Relaxed structures: Pm-3m ScPt(111) on P63/mmc Ta2AlC(0001)

3 cells of ScPt(111) on 7 of Ta2AlC(0001), with [1-21] along [5-4-10]; the film is strained by +1.0% and +1.0% in the plane and −0.6% along its normal. The learned potential PET-MAD placed the film on the substrate, for up to three pairs of terminations. DFT then relaxed up to 6 Å on each side of the interface, with the rest of the substrate held and the rest of the film rigid, and the same atoms of each slab alone.

The interface (14 Al, 14 C, 21 Pt, 21 Sc and 28 Ta atoms), relaxed in r2SCAN+rVV10:
98
Lattice="-1.5339 7.9705 0 -6.1357 -5.3137 0 0 0 40.32" pbc="T T F"
Al -6.135 -3.548 7.378
Al -4.601 -0.891 7.378
Al -1.534 -0.891 7.378
Al -6.135 1.766 7.378
Al -3.067 1.766 7.378
Al -4.601 4.423 7.378
Al -1.534 4.423 7.378
Ta -6.137 -1.77 9.603
Ta -3.069 -1.77 9.603
Ta -4.603 0.887 9.603
Ta -1.535 0.887 9.603
Ta -6.137 3.543 9.603
Ta -3.069 3.543 9.603
Ta -1.535 6.2 9.603
C -4.601 -2.657 10.855
C -6.135 0 10.855
C -3.067 0 10.855
C 0.001 0 10.855
C -4.601 2.657 10.855
C -1.533 2.657 10.855
C -3.067 5.314 10.855
Ta -6.136 -3.542 12.123
Ta -4.602 -0.886 12.123
Ta -1.534 -0.886 12.123
Ta -6.136 1.771 12.123
Ta -3.068 1.771 12.123
Ta -4.602 4.428 12.123
Ta -1.534 4.428 12.123
Al -6.136 -1.771 14.342
Al -3.068 -1.771 14.342
Al -4.602 0.886 14.342
Al -1.534 0.886 14.342
Al -6.136 3.542 14.342
Al -3.068 3.542 14.342
Al -1.534 6.199 14.342
Ta -4.598 -0.889 16.529
Ta -6.152 -3.547 16.574
Ta -1.524 -0.906 16.584
Ta -6.121 1.779 16.575
Ta -3.061 1.786 16.584
Ta -4.585 4.414 16.585
Ta -1.549 4.418 16.587
C -6.132 -5.311 17.84
C -4.611 -2.658 17.782
C -6.131 0.011 17.792
C -3.057 -0.008 17.78
C -4.573 2.664 17.88
C -1.552 2.677 17.887
C -3.073 5.286 17.882
Ta -3.111 -1.765 19.045
Ta -6.113 -1.74 19.036
Ta -4.571 0.86 19.035
Ta -6.139 3.571 19.04
Ta -1.507 6.198 19.046
Ta -1.555 0.868 19.053
Ta -3.071 3.562 19.263
Pt -5.484 1.978 21.193
Pt -0.533 2.214 21.19
Pt -3.211 6.405 21.197
Sc -3.942 -3.336 21.787
Sc -7.05 -0.261 21.778
Sc -2.861 0.895 21.79
Pt -3.067 3.545 22.738
Pt -1.537 7.956 22.938
Pt -4.609 -0.922 23
Sc -5.157 1.787 23.827
Sc -0.56 2.591 23.823
Sc -3.542 6.191 23.826
Pt -2.61 0.876 24.703
Pt -5.636 4.413 24.698
Pt -1.033 5.267 24.686
Sc -3.093 3.531 25.621
Sc -1.549 7.947 25.635
Sc -4.616 -0.904 25.662
Pt -2.066 -1.788 26.579
Pt -5.134 1.754 26.579
Pt -0.532 2.64 26.579
Sc -4.111 -3.559 27.52
Sc -2.577 0.869 27.52
Sc -1.043 5.297 27.52
Pt -4.622 -0.902 28.477
Pt -0.02 -0.016 28.477
Pt -3.088 3.526 28.477
Sc -5.132 1.753 29.356
Sc -0.531 2.639 29.356
Sc -3.598 6.181 29.356
Pt -4.109 -3.558 30.323
Pt -2.575 0.87 30.323
Pt -1.041 5.298 30.323
Sc -4.621 -0.904 31.262
Sc -3.087 3.525 31.262
Sc -1.553 7.953 31.262
Pt -2.064 -1.786 32.088
Pt -5.132 1.756 32.088
Pt -0.53 2.642 32.088
Sc -4.113 -3.558 32.984
Sc -2.579 0.87 32.984
Sc -1.045 5.298 32.984

The strained slab of Pm-3m ScPt(111) alone (21 Pt and 21 Sc atoms), relaxed in r2SCAN+rVV10:
42
Lattice="-1.5339 7.9705 0 -6.1357 -5.3137 0 0 0 25.6" pbc="T T F"
Pt -6.635 -2.694 6.987
Pt -5.101 1.734 6.987
Pt -3.567 6.162 6.987
Sc -2.551 0.85 7.451
Sc -5.619 4.393 7.451
Sc -1.017 5.278 7.451
Pt -4.595 -0.921 8.556
Pt -3.062 3.507 8.556
Pt -1.527 7.935 8.556
Sc -6.629 -2.696 9.449
Sc -5.095 1.732 9.449
Sc -3.561 6.16 9.449
Pt -7.118 -0.048 10.333
Pt -2.516 0.838 10.333
Pt -5.584 4.381 10.332
Sc -4.584 -0.924 11.273
Sc -7.652 2.619 11.273
Sc -3.05 3.505 11.273
Pt -5.107 1.739 12.227
Pt -0.506 2.625 12.227
Pt -3.574 6.167 12.227
Sc -2.551 0.854 13.169
Sc -5.619 4.396 13.169
Sc -1.017 5.282 13.169
Pt -4.596 -0.917 14.126
Pt -3.062 3.511 14.126
Pt -1.528 7.939 14.126
Sc -6.64 -2.69 15.005
Sc -5.106 1.738 15.005
Sc -3.572 6.166 15.005
Pt -7.151 -0.031 15.972
Pt -2.549 0.855 15.972
Pt -5.617 4.397 15.972
Sc -4.595 -0.919 16.911
Sc -3.061 3.509 16.911
Sc -1.527 7.938 16.911
Pt -6.64 -2.687 17.737
Pt -5.106 1.741 17.737
Pt -3.572 6.169 17.737
Sc -2.552 0.855 18.633
Sc -5.62 4.397 18.633
Sc -1.018 5.283 18.633

The interface (14 Al, 14 C, 21 Pt, 21 Sc and 28 Ta atoms), relaxed in r2SCAN+rVV10:
98
Lattice="-1.5339 7.9705 0 -6.1357 -5.3137 0 0 0 38.4" pbc="T T F"
Ta -6.131 -3.541 6.622
Ta -4.597 -0.884 6.622
Ta -1.529 -0.884 6.622
Ta -6.131 1.773 6.622
Ta -3.063 1.773 6.622
Ta -4.597 4.43 6.622
Ta -1.53 4.43 6.622
C -4.596 -2.656 7.903
C -6.13 0 7.903
C -3.062 0 7.903
C -7.664 2.657 7.903
C -4.596 2.657 7.903
C -1.529 2.657 7.903
C -3.062 5.314 7.903
Ta -6.132 -1.77 9.164
Ta -3.064 -1.77 9.164
Ta -4.598 0.886 9.164
Ta -1.53 0.886 9.164
Ta -6.132 3.543 9.164
Ta -3.064 3.543 9.164
Ta -1.53 6.2 9.164
Al -6.136 -3.542 11.371
Al -4.602 -0.886 11.371
Al -1.534 -0.886 11.371
Al -6.136 1.771 11.371
Al -3.068 1.771 11.371
Al -4.602 4.428 11.371
Al -1.534 4.428 11.371
Ta -6.139 -1.763 13.592
Ta -3.055 -1.768 13.592
Ta -4.59 0.91 13.596
Ta -1.54 0.908 13.587
Ta -6.108 3.555 13.584
Ta -3.063 3.552 13.633
Ta -1.534 6.189 13.581
C -4.574 -2.67 14.836
C -6.149 -0.017 14.834
C -3.064 0.022 14.834
C -7.665 2.654 14.797
C -4.581 2.674 14.892
C -1.556 2.654 14.888
C -3.049 5.287 14.886
Ta -6.126 -3.565 16.035
Ta -1.527 -0.89 16.037
Ta -6.144 1.754 16.036
Ta -4.598 -0.898 16.051
Ta -3.085 1.742 16.189
Ta -4.596 4.438 16.183
Ta -1.507 4.399 16.188
Al -1.311 0.91 18.248
Al -1.663 6.363 18.243
Al -5.657 -2.054 18.317
Al -3.057 -1.222 18.319
Al -5.075 0.604 18.317
Al -6.221 3.337 18.251
Al -3.046 3.542 18.835
Pt -3.682 -3.149 19.854
Pt -6.992 -0.541 19.859
Pt -3.092 1.025 19.859
Sc -5.503 1.945 20.808
Sc -0.462 2.205 20.811
Sc -3.218 6.451 20.809
Pt -4.595 -0.895 21.556
Pt -3.067 3.541 21.58
Pt -1.537 7.966 22.23
Sc -3.994 -3.443 22.603
Sc -7.104 -0.14 22.602
Sc -2.691 0.904 22.617
Pt -5.107 1.781 23.608
Pt -0.525 2.649 23.616
Pt -3.567 6.183 23.611
Sc -4.596 -0.895 24.445
Sc -3.06 3.536 24.474
Sc -7.656 2.641 24.706
Pt -7.141 -0.012 25.468
Pt -2.539 0.873 25.468
Pt -5.607 4.416 25.468
Sc -6.63 -2.669 26.409
Sc -5.096 1.759 26.409
Sc -3.562 6.187 26.409
Pt -4.585 -0.898 27.366
Pt -7.653 2.644 27.366
Pt -3.051 3.53 27.366
Sc -7.14 -0.014 28.244
Sc -2.539 0.872 28.244
Sc -5.606 4.414 28.244
Pt -6.631 -2.671 29.212
Pt -5.097 1.757 29.212
Pt -3.563 6.185 29.212
Sc -4.584 -0.899 30.151
Sc -7.652 2.643 30.151
Sc -3.05 3.529 30.151
Pt -7.143 -0.014 30.977
Pt -2.541 0.872 30.977
Pt -5.609 4.414 30.977
Sc -6.631 -2.668 31.873
Sc -5.097 1.76 31.873
Sc -3.563 6.189 31.873

The interface (14 Al, 14 C, 21 Pt, 21 Sc and 28 Ta atoms), relaxed in r2SCAN+rVV10:
98
Lattice="-1.5339 7.9705 0 -6.1357 -5.3137 0 0 0 40.32" pbc="T T F"
Al -6.135 -3.548 7.418
Al -4.601 -0.891 7.418
Al -1.534 -0.891 7.418
Al -6.135 1.766 7.418
Al -3.067 1.766 7.418
Al -4.601 4.423 7.418
Al -1.534 4.423 7.418
Ta -6.137 -1.77 9.644
Ta -3.069 -1.77 9.644
Ta -4.603 0.887 9.644
Ta -1.535 0.887 9.644
Ta -6.137 3.543 9.644
Ta -3.069 3.543 9.644
Ta -1.535 6.2 9.644
C -4.601 -2.657 10.896
C -6.135 0 10.896
C -3.067 0 10.896
C 0.001 0 10.896
C -4.601 2.657 10.896
C -1.533 2.657 10.896
C -3.067 5.314 10.896
Ta -6.136 -3.542 12.164
Ta -4.602 -0.886 12.164
Ta -1.534 -0.886 12.164
Ta -6.136 1.771 12.164
Ta -3.068 1.771 12.164
Ta -4.602 4.428 12.164
Ta -1.534 4.428 12.164
Al -6.136 -1.771 14.383
Al -3.068 -1.771 14.383
Al -4.602 0.886 14.383
Al -1.534 0.886 14.383
Al -6.136 3.542 14.383
Al -3.068 3.542 14.383
Al -1.534 6.199 14.383
Ta -6.138 -3.545 16.592
Ta -4.598 -0.869 16.624
Ta -1.546 -0.883 16.61
Ta -6.116 1.754 16.628
Ta -3.087 1.759 16.627
Ta -4.597 4.409 16.607
Ta -1.525 4.435 16.61
C -4.591 -2.658 17.84
C -0.006 -0.002 17.85
C -1.537 2.663 17.85
C -3.072 5.314 17.841
C -6.128 0.01 17.913
C -3.076 0.013 17.909
C -4.603 2.649 17.915
Ta -6.117 -1.789 19.076
Ta -3.079 -1.797 19.103
Ta -1.524 0.917 19.099
Ta -6.167 3.558 19.076
Ta -3.029 3.567 19.106
Ta -1.581 6.234 19.109
Ta -4.595 0.884 19.226
Pt -4.554 -1.598 21.423
Pt -6.781 2.061 21.39
Pt -2.511 2.198 21.408
Sc -1.942 -0.543 21.543
Sc -4.739 3.908 21.542
Sc -1.003 4.591 21.538
Sc -6.168 -3.558 22.607
Sc -4.599 0.9 22.749
Sc -3.016 5.261 23.44
Pt -6.574 -0.913 24.105
Pt -2.019 -0.007 24.119
Pt -5.066 3.465 24.117
Sc -4.111 -1.802 24.683
Sc -7.111 1.801 24.743
Sc -2.502 2.58 24.766
Pt -6.094 -3.553 25.737
Pt -4.59 0.84 25.761
Pt -3.039 5.31 25.987
Sc -6.618 -0.906 26.744
Sc -2.017 -0.02 26.744
Sc -5.084 3.522 26.744
Pt -4.062 -1.792 27.685
Pt -7.13 1.751 27.685
Pt -2.528 2.636 27.685
Sc -6.104 -3.56 28.603
Sc -4.571 0.868 28.603
Sc -3.037 5.296 28.603
Pt -6.617 -0.9 29.617
Pt -2.015 -0.014 29.617
Pt -5.083 3.528 29.617
Sc -4.058 -1.786 30.466
Sc -7.126 1.757 30.466
Sc -2.524 2.643 30.466
Pt -6.102 -3.555 31.307
Pt -4.568 0.873 31.307
Pt -3.034 5.301 31.307
Sc -6.613 -0.9 32.48
Sc -2.011 -0.015 32.48
Sc -5.079 3.528 32.48
Pt -4.058 -1.786 32.942
Pt -7.125 1.757 32.942
Pt -2.524 2.643 32.942

The strained slab of Pm-3m ScPt(111) alone (21 Pt and 21 Sc atoms), relaxed in r2SCAN+rVV10:
42
Lattice="-1.5339 7.9705 0 -6.1357 -5.3137 0 0 0 25.6" pbc="T T F"
Sc -6.606 -0.92 6.937
Sc -2.005 -0.034 6.937
Sc -5.073 3.508 6.937
Pt -4.043 -1.808 7.867
Pt -7.111 1.734 7.867
Pt -2.509 2.62 7.867
Sc -6.088 -3.579 8.694
Sc -4.554 0.849 8.694
Sc -3.02 5.277 8.694
Pt -6.602 -0.922 9.57
Pt -2 -0.036 9.57
Pt -5.068 3.507 9.57
Sc -4.066 -1.8 10.584
Sc -7.134 1.742 10.584
Sc -2.532 2.628 10.584
Pt -6.12 -3.568 11.5
Pt -4.586 0.86 11.501
Pt -3.052 5.288 11.5
Sc -6.654 -0.903 12.434
Sc -2.052 -0.018 12.434
Sc -5.12 3.525 12.434
Pt -4.097 -1.789 13.376
Pt -7.165 1.754 13.376
Pt -2.563 2.639 13.376
Sc -6.14 -3.557 14.293
Sc -4.606 0.871 14.293
Sc -3.072 5.299 14.293
Pt -6.652 -0.897 15.308
Pt -2.05 -0.012 15.308
Pt -5.118 3.531 15.308
Sc -4.093 -1.783 16.157
Sc -7.161 1.759 16.157
Sc -2.559 2.645 16.157
Pt -6.137 -3.552 16.998
Pt -4.603 0.876 16.998
Pt -3.069 5.304 16.998
Sc -6.648 -0.898 18.171
Sc -2.046 -0.012 18.171
Sc -5.114 3.53 18.171
Pt -4.093 -1.783 18.632
Pt -7.161 1.76 18.632
Pt -2.559 2.645 18.632
